Relaxed structures from a DFT study of F at the coincidence interface of Mo(110) with TiN(001)

They can include metastable forms and reference structures, such as a clean host or a free molecule. Learned potentials proposed many of the starting structures, and made any amorphous part.

A periodic cell (FMo70N40Ti40), relaxed in r2SCAN with the first 32 atoms held:
151
Lattice="8.1857 0 0 1.819 10.29 0 0 0 22.2019" pbc="T T T"
N 4.09 0.006 18.455
N 6.087 2.063 18.514
N 3.911 8.24 18.514
N 8.182 0.006 18.633
Ti 6.169 0.065 18.627
Ti 4.034 2.012 18.583
Ti 6.021 4.099 18.626
Ti 3.978 6.204 18.626
Ti 5.964 8.291 18.583
Ti 3.829 10.238 18.627
N 2.019 2.012 18.674
Ti 8.172 2.114 18.725
N 4.009 4.093 18.707
N 8.087 4.115 18.713
Ti 1.993 4.153 18.685
N 1.911 6.188 18.713
N 5.989 6.21 18.707
Ti 8.005 6.15 18.685
Ti 1.826 8.189 18.725
N 7.979 8.291 18.674
Mo 4.085 3.926 20.912
Mo 5.914 6.377 20.912
Mo 2.296 1.406 21.02
Mo 7.702 8.897 21.02
Mo 7.676 1.219 21.227
Mo 5.025 1.287 21.184
Mo 6.89 3.856 21.203
Mo 3.109 6.447 21.203
Mo 4.973 9.016 21.184
Mo 2.322 9.084 21.227
Mo 1.296 3.853 21.275
Mo 8.702 6.45 21.275
Mo 3.178 2.59 1.108
Mo 5.883 2.567 1.093
Mo 2.306 5.131 1.147
Mo 4.999 5.136 1.091
Mo 4.121 7.708 1.097
Mo 6.824 7.681 1.105
Mo 5.91 10.283 1.06
Mo 1.369 0.032 1.155
Mo 0.461 2.538 1.167
Mo 7.696 5.144 1.151
Mo 9.543 7.732 1.17
Mo 8.629 10.24 1.154
Mo 2.293 1.257 3.344
Mo 4.997 1.267 3.347
Mo 4.105 3.834 3.345
Mo 5.008 8.973 3.339
Mo 7.709 8.985 3.341
Mo 7.716 1.268 3.358
Mo 1.364 3.834 3.355
Mo 6.812 3.84 3.35
Mo 3.191 6.405 3.354
Mo 5.904 6.407 3.352
Mo 8.642 6.408 3.358
Mo 2.289 8.978 3.357
Mo 0.468 2.534 5.549
Mo 5.9 2.525 5.573
Mo 3.182 2.554 5.575
Mo 2.29 5.105 5.567
Mo 5.005 5.107 5.591
Mo 7.729 5.098 5.564
Mo 4.103 7.68 5.564
Mo 6.813 7.671 5.579
Mo 9.534 7.681 5.558
Mo 3.189 10.245 5.557
Mo 8.643 10.235 5.551
Mo 5.917 10.258 5.569
Mo 4.975 1.209 7.749
Mo 7.737 1.206 7.737
Mo 2.286 1.225 7.766
Mo 1.367 3.767 7.791
Mo 4.138 3.821 7.829
Mo 6.904 3.837 7.753
Mo 3.117 6.357 7.753
Mo 5.924 6.363 7.828
Mo 8.679 6.421 7.78
Mo 4.944 8.878 7.838
Mo 7.692 8.948 7.775
Mo 2.273 8.979 7.77
Mo 3.414 2.337 9.914
Mo 8.43 2.425 9.922
Mo 3.624 10.139 9.946
Mo 8.398 10.146 9.914
Mo 1.589 7.964 10.018
Mo 5.797 4.252 10.09
Mo 2.108 4.606 10.077
Mo 7.778 5.878 10.114
Mo 4.242 6.329 10.086
Mo 6.244 8.306 10.055
F 6.206 2.063 10.317
Ti 4.083 0.048 12.073
N 6.146 0.039 12.133
N 4.032 2.093 12.072
N 8.12 2.1 12.143
N 2.029 0.035 12.155
Ti 8.188 0.032 12.159
Ti 1.973 2.1 12.155
Ti 8.097 4.138 12.219
Ti 3.975 4.167 12.214
Ti 5.994 6.212 12.239
N 1.853 8.244 12.199
Ti 7.992 8.234 12.164
Ti 3.908 8.278 12.156
N 5.964 8.285 12.213
N 6.03 4.13 12.251
N 1.944 4.173 12.256
Ti 1.893 6.217 12.259
N 3.953 6.237 12.252
N 8.028 6.188 12.282
Ti 6.071 2.086 12.357
N 4.085 0.029 14.244
Ti 2.039 0.021 14.272
Ti 6.137 0.017 14.315
N 8.179 0.024 14.302
N 1.994 2.082 14.318
Ti 4.026 2.08 14.304
Ti 8.143 2.082 14.316
Ti 1.854 8.258 14.316
N 3.903 8.264 14.297
Ti 5.954 8.274 14.304
N 7.998 8.255 14.329
N 6.086 2.079 14.351
Ti 1.951 4.145 14.364
N 3.99 4.144 14.36
Ti 6.033 4.138 14.368
N 8.087 4.142 14.367
N 1.903 6.198 14.373
Ti 3.953 6.21 14.351
N 5.994 6.202 14.369
Ti 8.034 6.195 14.372
N 2.038 0.017 16.446
Ti 4.084 0.016 16.441
Ti 6.098 2.063 16.422
N 6.138 0.011 16.462
Ti 8.184 0.015 16.489
Ti 1.986 2.064 16.499
N 4.034 2.072 16.459
N 8.143 2.068 16.5
N 1.948 4.128 16.531
Ti 3.99 4.125 16.537
N 6.045 4.136 16.511
Ti 8.097 4.119 16.517
Ti 1.897 6.199 16.512
N 3.948 6.189 16.503
Ti 6.003 6.198 16.534
N 8.047 6.192 16.537
N 1.855 8.252 16.495
Ti 3.896 8.259 16.461
N 5.953 8.251 16.454
Ti 8.008 8.257 16.514

A slab (FMo70N40Ti40), relaxed in r2SCAN with the first 32 atoms held:
151
Lattice="8.1857 0 0 1.819 10.29 0 0 0 33.25" pbc="T T F"
N 4.089 0.005 12.863
N 6.086 2.062 12.922
N 3.911 8.238 12.922
N 8.182 0.005 13.041
Ti 6.168 0.064 13.035
Ti 4.034 2.011 12.991
Ti 6.02 4.098 13.034
Ti 3.977 6.202 13.034
Ti 5.963 8.289 12.991
Ti 3.829 10.236 13.035
N 2.019 2.01 13.082
Ti 8.172 2.113 13.133
N 4.009 4.092 13.115
N 8.086 4.113 13.121
Ti 1.993 4.152 13.093
Ti 8.005 6.148 13.093
N 1.911 6.187 13.121
N 5.988 6.208 13.115
Ti 1.825 8.187 13.133
N 7.979 8.29 13.082
Mo 4.084 3.924 15.32
Mo 5.913 6.376 15.32
Mo 2.296 1.404 15.428
Mo 7.701 8.896 15.428
Mo 7.676 1.217 15.636
Mo 5.024 1.285 15.592
Mo 6.889 3.854 15.612
Mo 3.108 6.446 15.612
Mo 4.973 9.015 15.592
Mo 2.321 9.083 15.636
Mo 1.295 3.851 15.683
Mo 8.702 6.449 15.683
F 6.005 6.167 4.441
Ti 6 6.175 6.243
N 2.045 0.005 6.502
N 6.135 0.004 6.503
N 4.046 2.068 6.51
N 8.136 2.067 6.512
N 1.952 4.127 6.535
N 1.86 8.23 6.513
N 5.955 8.227 6.548
N 6.044 4.132 6.568
N 3.96 6.175 6.563
N 8.038 6.179 6.571
Ti 4.087 0.016 6.674
Ti 8.185 0.002 6.687
Ti 1.995 2.07 6.699
Ti 6.094 2.06 6.689
Ti 4 4.127 6.715
Ti 8.089 4.131 6.718
Ti 1.906 6.175 6.721
Ti 3.909 8.226 6.691
Ti 7.999 8.23 6.706
Ti 2.043 0.003 8.711
Ti 6.137 0.003 8.711
N 8.182 0.003 8.714
N 1.997 2.067 8.732
Ti 4.045 2.068 8.72
N 6.091 2.072 8.7
Ti 8.136 2.065 8.719
Ti 1.952 4.13 8.743
N 3.998 4.124 8.749
N 8.091 4.124 8.744
Ti 6.043 4.152 8.741
N 1.906 6.178 8.74
Ti 3.986 6.176 8.743
N 6 6.178 8.748
Ti 8.013 6.18 8.75
Ti 1.859 8.227 8.721
N 3.906 8.234 8.7
Ti 5.956 8.205 8.725
N 8.001 8.233 8.733
N 5.909 10.288 8.676
Ti 4.089 0.006 10.827
Ti 6.102 2.058 10.839
Ti 3.898 8.238 10.835
N 2.038 0.005 10.871
N 6.141 0.005 10.872
Ti 8.183 0.002 10.857
Ti 1.988 2.06 10.874
N 4.041 2.064 10.873
N 8.141 2.062 10.903
N 1.95 4.121 10.931
Ti 3.996 4.117 10.896
N 6.046 4.127 10.903
Ti 8.095 4.115 10.871
Ti 1.9 6.187 10.875
N 3.954 6.175 10.907
N 8.045 6.181 10.936
N 1.857 8.238 10.905
N 5.957 8.234 10.872
Ti 8.007 8.242 10.868
Ti 6.004 6.183 10.96
Mo 4.087 0.006 17.676
Mo 3.176 2.6 17.726
Mo 5.878 2.58 17.711
Mo 4.997 5.151 17.711
Mo 4.117 7.721 17.711
Mo 6.819 7.702 17.727
Mo 1.365 0.046 17.779
Mo 0.458 2.552 17.789
Mo 2.302 5.145 17.767
Mo 7.692 5.158 17.766
Mo 9.536 7.75 17.789
Mo 8.629 10.256 17.778
Mo 2.291 1.282 19.977
Mo 4.991 1.296 19.978
Mo 7.704 1.291 19.986
Mo 1.355 3.858 19.975
Mo 4.099 3.861 19.971
Mo 6.814 3.866 19.973
Mo 3.177 6.437 19.973
Mo 5.893 6.442 19.971
Mo 8.637 6.445 19.975
Mo 2.287 9.012 19.986
Mo 5 9.008 19.978
Mo 7.7 9.021 19.977
Mo 1.351 0.012 22.209
Mo 4.085 0.007 22.25
Mo 6.819 0.002 22.209
Mo 0.458 2.579 22.198
Mo 3.171 2.586 22.21
Mo 5.879 2.558 22.21
Mo 7.715 5.14 22.183
Mo 2.274 5.163 22.184
Mo 4.995 5.152 22.194
Mo 4.11 7.746 22.21
Mo 6.818 7.718 22.209
Mo 9.531 7.725 22.198
Mo 2.278 1.274 24.448
Mo 7.688 1.315 24.428
Mo 1.335 3.868 24.418
Mo 4.101 3.858 24.437
Mo 6.82 3.877 24.382
Mo 3.168 6.426 24.383
Mo 5.888 6.446 24.436
Mo 8.654 6.436 24.418
Mo 2.3 8.988 24.428
Mo 7.71 9.03 24.447
Mo 4.987 1.315 24.473
Mo 5.001 8.989 24.472
Mo 3.039 2.577 26.509
Mo 8.604 2.617 26.515
Mo 1.383 7.686 26.514
Mo 6.948 7.724 26.508
Mo 1.159 0.11 26.578
Mo 2.327 5.09 26.559
Mo 7.659 5.212 26.559
Mo 8.826 10.194 26.577
Mo 5.404 4.014 26.749
Mo 4.584 6.284 26.748

A slab (FMo70N40Ti40), relaxed in r2SCAN with the first 32 atoms held:
151
Lattice="8.1857 0 0 1.819 10.29 0 0 0 33.25" pbc="T T F"
N 4.089 0.005 12.863
N 6.086 2.062 12.922
N 3.911 8.238 12.922
N 8.182 0.005 13.041
Ti 6.168 0.064 13.035
Ti 4.034 2.011 12.991
Ti 6.02 4.098 13.034
Ti 3.977 6.202 13.034
Ti 5.963 8.289 12.991
Ti 3.829 10.236 13.035
N 2.019 2.01 13.082
Ti 8.172 2.113 13.133
N 4.009 4.092 13.115
N 8.086 4.113 13.121
Ti 1.993 4.152 13.093
Ti 8.005 6.148 13.093
N 1.911 6.187 13.121
N 5.988 6.208 13.115
Ti 1.825 8.187 13.133
N 7.979 8.29 13.082
Mo 4.084 3.924 15.32
Mo 5.913 6.376 15.32
Mo 2.296 1.404 15.428
Mo 7.701 8.896 15.428
Mo 7.676 1.217 15.636
Mo 5.024 1.285 15.592
Mo 6.889 3.854 15.612
Mo 3.108 6.446 15.612
Mo 4.973 9.015 15.592
Mo 2.321 9.083 15.636
Mo 1.295 3.851 15.683
Mo 8.702 6.449 15.683
N 2.042 0.005 6.499
N 6.136 0.005 6.499
N 4.043 2.067 6.505
N 8.138 2.067 6.51
N 1.952 4.123 6.532
N 6.045 4.124 6.524
N 3.952 6.176 6.524
N 8.045 6.177 6.532
N 1.859 8.233 6.509
N 5.954 8.233 6.506
Ti 4.089 0.005 6.669
Ti 8.182 0.005 6.69
Ti 1.997 2.068 6.703
Ti 6.091 2.069 6.686
Ti 3.998 4.125 6.713
Ti 8.091 4.125 6.714
Ti 1.906 6.175 6.714
Ti 5.999 6.176 6.712
Ti 3.906 8.231 6.685
Ti 8 8.232 6.703
Ti 2.038 0.005 8.713
N 4.089 0.005 8.677
Ti 6.14 0.005 8.713
N 8.182 0.005 8.716
N 1.997 2.065 8.735
Ti 4.042 2.066 8.722
N 6.092 2.065 8.701
Ti 8.14 2.064 8.722
Ti 1.952 4.121 8.746
Ti 6.044 4.125 8.739
N 8.092 4.122 8.747
N 1.906 6.178 8.747
Ti 3.953 6.175 8.739
Ti 8.045 6.179 8.746
Ti 1.857 8.236 8.722
N 3.905 8.235 8.701
Ti 5.956 8.234 8.722
N 8.001 8.235 8.735
N 3.998 4.122 8.751
N 6 6.178 8.752
Ti 4.089 0.005 10.831
Ti 6.102 2.06 10.843
Ti 3.895 8.24 10.843
N 2.038 0.005 10.872
N 6.14 0.005 10.872
Ti 8.182 0.005 10.862
Ti 1.989 2.057 10.879
N 4.042 2.064 10.872
N 8.141 2.062 10.904
N 1.951 4.12 10.932
Ti 3.994 4.117 10.908
N 6.047 4.125 10.903
Ti 8.098 4.114 10.885
Ti 1.9 6.186 10.885
N 3.951 6.176 10.903
Ti 6.003 6.183 10.909
N 8.047 6.18 10.932
N 1.856 8.238 10.904
N 5.956 8.236 10.872
Ti 8.008 8.243 10.88
Mo 4.088 0.003 17.674
Mo 3.177 2.603 17.724
Mo 5.879 2.581 17.713
Mo 4.997 5.149 17.712
Mo 4.114 7.718 17.71
Mo 6.819 7.696 17.732
Mo 1.366 0.045 17.779
Mo 0.459 2.552 17.788
Mo 2.299 5.143 17.771
Mo 7.694 5.158 17.768
Mo 9.537 7.748 17.786
Mo 8.631 10.253 17.776
Mo 2.29 1.283 19.972
Mo 4.994 1.294 19.967
Mo 7.707 1.295 19.983
Mo 1.359 3.858 19.974
Mo 4.095 3.862 19.972
Mo 6.815 3.868 19.967
Mo 3.18 6.436 19.974
Mo 5.891 6.446 19.971
Mo 8.642 6.434 19.986
Mo 2.286 9.005 19.987
Mo 5 9.008 19.978
Mo 7.704 9.012 19.973
Mo 1.347 0.014 22.201
Mo 6.812 0.003 22.198
Mo 3.173 2.572 22.205
Mo 5.887 2.562 22.204
Mo 8.636 2.581 22.196
Mo 7.716 5.148 22.193
Mo 2.286 5.162 22.206
Mo 5.003 5.151 22.197
Mo 4.101 7.741 22.236
Mo 6.824 7.712 22.196
Mo 9.544 7.728 22.207
Mo 5.895 10.28 22.232
Mo 7.71 1.301 24.405
Mo 1.363 3.851 24.428
Mo 4.09 3.867 24.436
Mo 6.81 3.871 24.433
Mo 3.181 6.441 24.448
Mo 8.647 6.423 24.409
Mo 2.279 9.02 24.446
Mo 4.997 9.008 24.407
Mo 7.718 9.02 24.436
Mo 2.288 1.271 24.454
Mo 4.996 1.283 24.455
Mo 5.893 6.456 24.456
Mo 3.168 2.6 26.527
Mo 5.918 2.662 26.515
Mo 2.276 5.051 26.515
Mo 5.016 5.134 26.532
Mo 1.369 7.659 26.493
Mo 1.082 0.12 26.616
Mo 0.456 2.516 26.56
Mo 7.697 5.202 26.571
Mo 7.069 7.669 26.617
Mo 8.65 10.282 26.63
F 7.178 9.308 27.91

A slab (FMo70N40Ti40), relaxed in r2SCAN with the first 32 atoms held:
151
Lattice="8.1857 0 0 1.819 10.29 0 0 0 33.25" pbc="T T F"
N 4.089 0.005 12.863
N 6.086 2.062 12.922
N 3.911 8.238 12.922
N 8.182 0.005 13.041
Ti 6.168 0.064 13.035
Ti 4.034 2.011 12.991
Ti 6.02 4.098 13.034
Ti 3.977 6.202 13.034
Ti 5.963 8.289 12.991
Ti 3.829 10.236 13.035
N 2.019 2.01 13.082
Ti 8.172 2.113 13.133
N 4.009 4.092 13.115
N 8.086 4.113 13.121
Ti 1.993 4.152 13.093
Ti 8.005 6.148 13.093
N 1.911 6.187 13.121
N 5.988 6.208 13.115
Ti 1.825 8.187 13.133
N 7.979 8.29 13.082
Mo 4.084 3.924 15.32
Mo 5.913 6.376 15.32
Mo 2.296 1.404 15.428
Mo 7.701 8.896 15.428
Mo 7.676 1.217 15.636
Mo 5.024 1.285 15.592
Mo 6.889 3.854 15.612
Mo 3.108 6.446 15.612
Mo 4.973 9.015 15.592
Mo 2.321 9.083 15.636
Mo 1.295 3.851 15.683
Mo 8.702 6.449 15.683
N 2.042 0.005 6.498
N 6.136 0.005 6.498
N 4.044 2.067 6.505
N 8.138 2.067 6.509
N 1.952 4.123 6.532
N 6.045 4.124 6.524
N 3.952 6.176 6.524
N 8.045 6.177 6.532
N 1.859 8.233 6.509
N 5.954 8.233 6.505
Ti 4.089 0.005 6.669
Ti 8.182 0.005 6.69
Ti 1.997 2.068 6.703
Ti 6.091 2.07 6.685
Ti 3.998 4.125 6.712
Ti 8.091 4.125 6.714
Ti 1.906 6.175 6.714
Ti 5.999 6.176 6.712
Ti 3.906 8.231 6.685
Ti 8 8.232 6.703
Ti 2.038 0.005 8.713
N 4.089 0.005 8.677
Ti 6.14 0.005 8.713
N 8.182 0.005 8.716
N 1.997 2.065 8.735
Ti 4.042 2.066 8.722
N 6.092 2.065 8.701
Ti 8.14 2.064 8.722
Ti 1.952 4.121 8.746
Ti 6.044 4.125 8.739
N 8.092 4.122 8.747
N 1.906 6.178 8.747
Ti 3.953 6.175 8.739
Ti 8.045 6.179 8.746
Ti 1.857 8.236 8.722
N 3.906 8.235 8.701
Ti 5.956 8.234 8.722
N 8.001 8.235 8.735
N 3.998 4.122 8.751
N 6 6.178 8.752
Ti 4.089 0.005 10.831
Ti 6.102 2.06 10.843
Ti 3.895 8.24 10.843
N 2.038 0.005 10.872
N 6.14 0.005 10.871
Ti 8.182 0.005 10.861
Ti 1.989 2.057 10.879
N 4.042 2.064 10.872
N 8.141 2.062 10.904
N 1.951 4.12 10.932
Ti 3.995 4.117 10.908
N 6.047 4.125 10.903
Ti 8.098 4.114 10.885
Ti 1.9 6.187 10.885
N 3.951 6.176 10.903
Ti 6.003 6.183 10.909
N 8.047 6.18 10.932
N 1.856 8.238 10.904
N 5.956 8.236 10.872
Ti 8.008 8.243 10.88
Mo 4.089 0.005 17.675
Mo 3.176 2.603 17.725
Mo 5.88 2.582 17.713
Mo 4.997 5.151 17.711
Mo 4.115 7.719 17.712
Mo 6.819 7.699 17.731
Mo 1.365 0.045 17.78
Mo 0.459 2.553 17.789
Mo 2.3 5.144 17.768
Mo 7.694 5.159 17.769
Mo 9.536 7.749 17.788
Mo 8.631 10.254 17.775
Mo 2.291 1.287 19.971
Mo 4.996 1.295 19.97
Mo 7.706 1.296 19.983
Mo 1.356 3.861 19.975
Mo 4.096 3.864 19.97
Mo 6.813 3.872 19.967
Mo 3.181 6.439 19.974
Mo 5.896 6.447 19.972
Mo 8.645 6.441 19.983
Mo 2.287 9.011 19.987
Mo 5.001 9.01 19.979
Mo 7.706 9.016 19.976
Mo 1.346 0.014 22.199
Mo 6.81 0.003 22.216
Mo 3.174 2.578 22.203
Mo 5.889 2.566 22.202
Mo 8.64 2.58 22.188
Mo 7.72 5.149 22.195
Mo 2.288 5.167 22.203
Mo 5 5.161 22.202
Mo 4.104 7.737 22.227
Mo 6.827 7.72 22.201
Mo 9.544 7.729 22.211
Mo 5.895 10.285 22.227
Mo 2.283 1.277 24.435
Mo 7.697 1.314 24.414
Mo 1.363 3.873 24.42
Mo 4.103 3.868 24.443
Mo 6.811 3.885 24.405
Mo 8.651 6.441 24.408
Mo 5.896 6.462 24.444
Mo 2.29 8.997 24.438
Mo 4.999 9.013 24.411
Mo 4.992 1.315 24.466
Mo 3.189 6.443 24.467
Mo 7.712 9.037 24.461
Mo 0.474 2.554 26.523
Mo 3.106 2.643 26.528
Mo 2.243 5.079 26.515
Mo 5.028 5.08 26.535
Mo 1.164 0.125 26.559
Mo 5.859 2.622 26.608
Mo 7.681 5.177 26.559
Mo 7.014 7.578 26.584
Mo 9.433 7.75 26.574
Mo 8.756 10.274 26.608
F 5.793 1.048 28.015

A slab (FMo70N40Ti40), relaxed in r2SCAN with the first 32 atoms held:
151
Lattice="8.1857 0 0 1.819 10.29 0 0 0 33.25" pbc="T T F"
N 4.089 0.005 12.863
N 6.086 2.062 12.922
N 3.911 8.238 12.922
N 8.182 0.005 13.041
Ti 6.168 0.064 13.035
Ti 4.034 2.011 12.991
Ti 6.02 4.098 13.034
Ti 3.977 6.202 13.034
Ti 5.963 8.289 12.991
Ti 3.829 10.236 13.035
N 2.019 2.01 13.082
Ti 8.172 2.113 13.133
N 4.009 4.092 13.115
N 8.086 4.113 13.121
Ti 1.993 4.152 13.093
Ti 8.005 6.148 13.093
N 1.911 6.187 13.121
N 5.988 6.208 13.115
Ti 1.825 8.187 13.133
N 7.979 8.29 13.082
Mo 4.084 3.924 15.32
Mo 5.913 6.376 15.32
Mo 2.296 1.404 15.428
Mo 7.701 8.896 15.428
Mo 7.676 1.217 15.636
Mo 5.024 1.285 15.592
Mo 6.889 3.854 15.612
Mo 3.108 6.446 15.612
Mo 4.973 9.015 15.592
Mo 2.321 9.083 15.636
Mo 1.295 3.851 15.683
Mo 8.702 6.449 15.683
F 6.095 2.083 4.464
Ti 6.091 2.07 6.274
N 2.042 0.008 6.504
N 6.136 0.005 6.536
N 4.044 2.066 6.545
N 1.952 4.12 6.536
N 3.954 6.176 6.527
N 8.044 6.176 6.536
N 1.859 8.233 6.512
N 5.955 8.234 6.51
N 8.138 2.067 6.551
N 6.046 4.123 6.565
Ti 4.091 0.008 6.67
Ti 8.179 0.01 6.691
Ti 1.998 2.068 6.709
Ti 4.002 4.12 6.713
Ti 8.088 4.122 6.715
Ti 1.909 6.172 6.71
Ti 5.997 6.184 6.715
Ti 3.904 8.233 6.682
Ti 8.002 8.223 6.705
Ti 2.038 0.012 8.712
N 4.088 0.006 8.676
Ti 6.138 0.033 8.71
N 8.182 0.006 8.712
N 1.997 2.065 8.729
Ti 4.073 2.064 8.722
N 6.092 2.066 8.685
Ti 8.11 2.064 8.722
Ti 1.954 4.112 8.743
N 3.999 4.12 8.747
Ti 6.046 4.097 8.739
N 8.093 4.121 8.744
N 1.906 6.176 8.743
Ti 3.957 6.175 8.735
N 6 6.171 8.748
Ti 8.041 6.178 8.743
Ti 1.853 8.238 8.719
N 3.906 8.238 8.699
Ti 5.959 8.238 8.719
N 8 8.242 8.733
Ti 4.091 0.006 10.825
Ti 3.894 8.242 10.841
N 2.038 0.005 10.871
N 6.14 0.007 10.871
Ti 8.18 0.008 10.853
Ti 1.99 2.056 10.874
N 4.045 2.063 10.873
Ti 6.104 2.058 10.873
N 8.139 2.063 10.907
N 1.952 4.12 10.931
Ti 3.996 4.115 10.897
N 6.048 4.122 10.903
Ti 8.097 4.113 10.876
Ti 1.901 6.184 10.879
N 3.951 6.175 10.902
Ti 6.002 6.183 10.903
N 8.047 6.179 10.931
N 1.856 8.237 10.902
N 5.956 8.236 10.872
Ti 8.009 8.242 10.876
Mo 4.09 0.005 17.677
Mo 3.177 2.599 17.727
Mo 5.88 2.579 17.711
Mo 4.999 5.149 17.71
Mo 4.118 7.72 17.711
Mo 6.821 7.7 17.727
Mo 1.367 0.044 17.778
Mo 0.46 2.55 17.789
Mo 2.304 5.143 17.767
Mo 7.694 5.156 17.767
Mo 9.538 7.748 17.789
Mo 8.631 10.255 17.778
Mo 2.295 1.28 19.976
Mo 4.995 1.293 19.978
Mo 7.708 1.288 19.986
Mo 1.358 3.856 19.975
Mo 4.102 3.858 19.971
Mo 6.818 3.864 19.972
Mo 3.181 6.434 19.972
Mo 5.896 6.439 19.971
Mo 8.641 6.442 19.975
Mo 2.291 9.009 19.986
Mo 5.004 9.005 19.978
Mo 7.704 9.018 19.976
Mo 1.356 0.008 22.209
Mo 4.09 0.003 22.25
Mo 0.463 2.576 22.198
Mo 3.176 2.583 22.21
Mo 5.884 2.554 22.21
Mo 5 5.148 22.194
Mo 7.72 5.137 22.184
Mo 2.279 5.16 22.183
Mo 4.114 7.742 22.21
Mo 6.823 7.714 22.21
Mo 9.536 7.721 22.198
Mo 8.643 10.288 22.209
Mo 2.284 1.27 24.447
Mo 7.693 1.312 24.428
Mo 1.34 3.864 24.418
Mo 4.107 3.854 24.436
Mo 6.826 3.874 24.382
Mo 3.173 6.423 24.382
Mo 5.893 6.442 24.437
Mo 8.659 6.432 24.418
Mo 2.306 8.985 24.428
Mo 7.716 9.026 24.448
Mo 4.993 1.311 24.472
Mo 5.007 8.985 24.473
Mo 3.046 2.575 26.509
Mo 8.612 2.613 26.514
Mo 1.39 7.683 26.515
Mo 6.955 7.721 26.509
Mo 1.168 0.106 26.577
Mo 2.335 5.087 26.559
Mo 7.667 5.209 26.559
Mo 8.834 10.189 26.577
Mo 5.41 4.014 26.749
Mo 4.591 6.284 26.749

A slab (FMo70N40Ti40), relaxed in r2SCAN with the first 32 atoms held:
151
Lattice="8.1857 0 0 1.819 10.29 0 0 0 33.25" pbc="T T F"
N 4.089 0.005 12.863
N 6.086 2.062 12.922
N 3.911 8.238 12.922
N 8.182 0.005 13.041
Ti 6.168 0.064 13.035
Ti 4.034 2.011 12.991
Ti 6.02 4.098 13.034
Ti 3.977 6.202 13.034
Ti 5.963 8.289 12.991
Ti 3.829 10.236 13.035
N 2.019 2.01 13.082
Ti 8.172 2.113 13.133
N 4.009 4.092 13.115
N 8.086 4.113 13.121
Ti 1.993 4.152 13.093
Ti 8.005 6.148 13.093
N 1.911 6.187 13.121
N 5.988 6.208 13.115
Ti 1.825 8.187 13.133
N 7.979 8.29 13.082
Mo 4.084 3.924 15.32
Mo 5.913 6.376 15.32
Mo 2.296 1.404 15.428
Mo 7.701 8.896 15.428
Mo 7.676 1.217 15.636
Mo 5.024 1.285 15.592
Mo 6.889 3.854 15.612
Mo 3.108 6.446 15.612
Mo 4.973 9.015 15.592
Mo 2.321 9.083 15.636
Mo 1.295 3.851 15.683
Mo 8.702 6.449 15.683
N 2.042 0.005 6.498
N 6.136 0.005 6.498
N 4.044 2.067 6.505
N 8.138 2.067 6.509
N 1.952 4.123 6.532
N 6.045 4.124 6.524
N 3.952 6.176 6.524
N 8.045 6.177 6.532
N 1.859 8.233 6.509
N 5.954 8.233 6.505
Ti 4.089 0.005 6.669
Ti 8.182 0.005 6.69
Ti 1.997 2.068 6.703
Ti 6.091 2.069 6.685
Ti 3.998 4.125 6.712
Ti 8.091 4.125 6.714
Ti 1.906 6.175 6.714
Ti 5.999 6.176 6.712
Ti 3.906 8.23 6.685
Ti 8 8.232 6.703
Ti 2.038 0.005 8.713
N 4.089 0.005 8.676
Ti 6.14 0.005 8.713
N 8.182 0.005 8.716
N 1.997 2.065 8.735
Ti 4.042 2.066 8.722
N 6.092 2.065 8.701
Ti 8.14 2.064 8.722
Ti 1.952 4.121 8.746
Ti 6.044 4.125 8.739
N 8.092 4.122 8.747
N 1.906 6.178 8.747
Ti 3.953 6.175 8.739
Ti 8.045 6.179 8.746
Ti 1.857 8.236 8.722
N 3.906 8.235 8.701
Ti 5.956 8.234 8.722
N 8.001 8.235 8.735
N 3.998 4.122 8.751
N 6 6.178 8.752
Ti 4.089 0.005 10.831
Ti 6.102 2.06 10.843
Ti 3.895 8.24 10.843
N 2.038 0.005 10.872
N 6.14 0.005 10.872
Ti 8.182 0.005 10.861
Ti 1.989 2.057 10.879
N 4.042 2.064 10.872
N 8.141 2.062 10.904
N 1.951 4.12 10.932
Ti 3.994 4.117 10.907
N 6.047 4.124 10.903
Ti 8.098 4.114 10.885
Ti 1.9 6.186 10.885
N 3.951 6.176 10.903
Ti 6.003 6.183 10.909
N 8.047 6.18 10.932
N 1.856 8.238 10.904
N 5.956 8.236 10.872
Ti 8.008 8.243 10.88
Mo 4.089 0.004 17.674
Mo 3.177 2.603 17.725
Mo 5.88 2.581 17.714
Mo 4.997 5.149 17.711
Mo 4.116 7.718 17.711
Mo 6.82 7.696 17.732
Mo 1.367 0.045 17.78
Mo 0.46 2.553 17.789
Mo 2.299 5.144 17.771
Mo 7.694 5.158 17.77
Mo 9.537 7.749 17.786
Mo 8.632 10.254 17.774
Mo 2.291 1.284 19.97
Mo 4.997 1.294 19.967
Mo 7.707 1.294 19.984
Mo 1.356 3.858 19.976
Mo 4.095 3.863 19.971
Mo 6.813 3.87 19.967
Mo 3.18 6.436 19.974
Mo 5.892 6.446 19.973
Mo 8.643 6.435 19.987
Mo 2.287 9.005 19.986
Mo 5 9.007 19.979
Mo 7.705 9.014 19.976
Mo 1.346 0.011 22.201
Mo 6.813 -0.001 22.206
Mo 3.173 2.577 22.199
Mo 5.888 2.564 22.204
Mo 8.638 2.581 22.194
Mo 7.721 5.15 22.192
Mo 2.286 5.166 22.209
Mo 5.001 5.156 22.201
Mo 4.102 7.738 22.235
Mo 6.827 7.715 22.201
Mo 9.542 7.727 22.207
Mo 5.895 10.281 22.233
Mo 2.284 1.276 24.447
Mo 7.713 1.296 24.409
Mo 1.358 3.862 24.431
Mo 4.084 3.862 24.439
Mo 6.809 3.866 24.43
Mo 8.648 6.436 24.417
Mo 2.283 9.006 24.443
Mo 4.992 9.01 24.399
Mo 7.712 9.023 24.444
Mo 4.995 1.283 24.455
Mo 3.182 6.433 24.459
Mo 5.891 6.45 24.452
Mo 3.172 2.625 26.518
Mo 5.921 2.662 26.511
Mo 2.253 5.066 26.518
Mo 5.003 5.118 26.53
Mo 1.222 0.077 26.631
Mo 0.463 2.534 26.556
Mo 7.696 5.195 26.572
Mo 7.025 7.6 26.606
Mo 9.417 7.733 26.576
Mo 8.737 10.283 26.562
F 4.047 9.522 28.017
